Relaxed structures: F-43m BP(100) on Ia-3 Lu2O3(100)

10 cells of BP(100) on 1 of Lu2O3(100), with [012] along [001]; the film is strained by +1.1% and +1.1% in the plane and −0.6% along its normal. The learned potential PET-MAD placed the film on the substrate, for up to three pairs of terminations. DFT then relaxed up to 6 Å on each side of the interface, with the rest of the substrate held and the rest of the film rigid, and the same atoms of each slab alone.

The strained slab of F-43m BP(100) alone (100 B and 100 P atoms), relaxed in r2SCAN+rVV10:
200
Lattice="10.2395 0 0 0 10.2395 0 0 0 36" pbc="T T F"
P 8.286 1.662 6.637
P 4.186 3.711 6.639
P 0.092 5.758 6.637
P 6.235 7.806 6.64
P 2.14 9.852 6.639
B 9.194 0.716 7.949
B 0.998 4.812 7.949
B 2.301 0.91 7.954
B 5.095 2.765 7.95
B 8.445 2.959 7.953
B 4.349 5.01 7.952
B 7.142 6.862 7.953
B 0.251 7.055 7.952
B 3.048 8.907 7.952
B 6.396 9.104 7.955
P 0.615 0.878 8.959
P 3.729 1.78 8.96
P 6.758 2.925 8.957
P 9.872 3.827 8.96
P 2.662 4.975 8.955
P 5.776 5.875 8.963
P 8.805 7.024 8.959
P 1.679 7.923 8.958
P 4.71 9.069 8.959
P 7.826 9.973 8.958
B 7.269 1.322 10.074
B 3.173 3.371 10.072
B 9.317 5.418 10.074
B 5.222 7.466 10.078
B 1.126 9.512 10.074
B 4.274 0.322 10.153
B 0.179 2.37 10.153
B 6.323 4.417 10.153
B 2.226 6.466 10.151
B 8.371 8.517 10.153
P 8.835 1.846 11.222
P 4.739 3.892 11.221
P 0.644 5.94 11.222
P 6.79 7.989 11.223
P 2.692 10.037 11.223
P 5.78 0.826 11.267
P 1.685 2.873 11.267
P 7.829 4.921 11.268
P 3.731 6.968 11.267
P 9.877 9.017 11.268
B 9.354 0.319 12.372
B 2.191 1.328 12.373
B 5.258 2.366 12.372
B 8.335 3.375 12.374
B 1.163 4.414 12.373
B 4.239 5.422 12.373
B 7.306 6.462 12.372
B 0.143 7.47 12.373
B 3.21 8.51 12.372
B 6.287 9.52 12.373
P 0.653 0.821 13.501
P 3.724 1.845 13.501
P 6.796 2.869 13.501
P 9.868 3.893 13.501
P 2.7 4.917 13.501
P 5.772 5.941 13.501
P 8.844 6.965 13.501
P 1.677 7.989 13.501
P 4.748 9.013 13.501
P 7.82 10.037 13.501
B 4.236 0.309 14.626
B 7.308 1.333 14.626
B 0.141 2.357 14.626
B 3.212 3.381 14.626
B 6.284 4.405 14.626
B 9.356 5.429 14.626
B 2.188 6.453 14.626
B 5.26 7.477 14.626
B 8.332 8.501 14.626
B 1.165 9.525 14.626
P 5.772 0.821 15.751
P 8.844 1.845 15.751
P 1.677 2.869 15.751
P 4.748 3.893 15.751
P 7.82 4.917 15.751
P 0.653 5.941 15.751
P 3.724 6.965 15.751
P 6.796 7.989 15.751
P 9.868 9.013 15.751
P 2.7 10.037 15.751
B 9.356 0.309 16.876
B 2.188 1.333 16.876
B 5.26 2.357 16.876
B 8.332 3.381 16.876
B 1.165 4.405 16.876
B 4.236 5.429 16.876
B 7.308 6.453 16.876
B 0.141 7.477 16.876
B 3.212 8.501 16.876
B 6.284 9.525 16.876
P 0.653 0.821 18.001
P 3.724 1.845 18.001
P 6.796 2.869 18.001
P 9.868 3.893 18.001
P 2.7 4.917 18.001
P 5.772 5.941 18.001
P 8.844 6.965 18.001
P 1.677 7.989 18.001
P 4.748 9.013 18.001
P 7.82 10.037 18.001
B 4.236 0.309 19.126
B 7.308 1.333 19.126
B 0.141 2.357 19.126
B 3.212 3.381 19.126
B 6.284 4.405 19.126
B 9.356 5.429 19.126
B 2.188 6.453 19.126
B 5.26 7.477 19.126
B 8.332 8.501 19.126
B 1.165 9.525 19.126
P 5.772 0.821 20.251
P 8.844 1.845 20.251
P 1.677 2.869 20.251
P 4.748 3.893 20.251
P 7.82 4.917 20.251
P 0.653 5.941 20.251
P 3.724 6.965 20.251
P 6.796 7.989 20.251
P 9.868 9.013 20.251
P 2.7 10.037 20.251
B 9.356 0.309 21.375
B 2.188 1.333 21.375
B 5.26 2.357 21.375
B 8.332 3.381 21.375
B 1.165 4.405 21.375
B 4.236 5.429 21.375
B 7.308 6.453 21.375
B 0.141 7.477 21.375
B 3.212 8.501 21.375
B 6.284 9.525 21.375
P 0.653 0.821 22.5
P 3.724 1.845 22.5
P 6.796 2.869 22.5
P 9.868 3.893 22.5
P 2.7 4.917 22.5
P 5.772 5.941 22.5
P 8.844 6.965 22.5
P 1.677 7.989 22.5
P 4.748 9.013 22.5
P 7.82 10.037 22.5
B 4.236 0.309 23.625
B 7.308 1.333 23.625
B 0.141 2.357 23.625
B 3.212 3.381 23.625
B 6.284 4.405 23.625
B 9.356 5.429 23.625
B 2.188 6.453 23.625
B 5.26 7.477 23.625
B 8.332 8.501 23.625
B 1.165 9.525 23.625
P 8.845 1.845 24.731
P 4.749 3.893 24.731
P 0.654 5.941 24.731
P 6.797 7.989 24.731
P 2.701 10.036 24.731
P 5.773 0.821 24.766
P 1.677 2.869 24.766
P 7.821 4.917 24.766
P 3.725 6.965 24.766
P 9.868 9.012 24.766
B 9.345 0.348 25.873
B 2.202 1.293 25.873
B 5.249 2.396 25.873
B 8.345 3.341 25.873
B 1.154 4.444 25.873
B 4.25 5.389 25.873
B 7.297 6.492 25.873
B 0.154 7.437 25.873
B 3.201 8.54 25.873
B 6.298 9.485 25.873
P 0.655 0.819 27.021
P 3.726 1.844 27.019
P 6.799 2.867 27.021
P 9.87 3.892 27.019
P 2.703 4.915 27.021
P 5.774 5.939 27.019
P 8.847 6.963 27.021
P 1.678 7.987 27.019
P 4.751 9.01 27.021
P 7.822 10.035 27.019
B 4.681 0.455 27.989
B 6.867 1.182 27.988
B 0.586 2.502 27.989
B 2.771 3.23 27.988
B 6.729 4.55 27.989
B 8.914 5.277 27.988
B 2.633 6.598 27.989
B 4.819 7.325 27.988
B 8.777 8.646 27.989
B 0.723 9.373 27.988
P 5.768 0.834 29.444
P 1.673 2.881 29.444
P 7.816 4.929 29.444
P 3.72 6.977 29.444
P 9.864 9.025 29.444
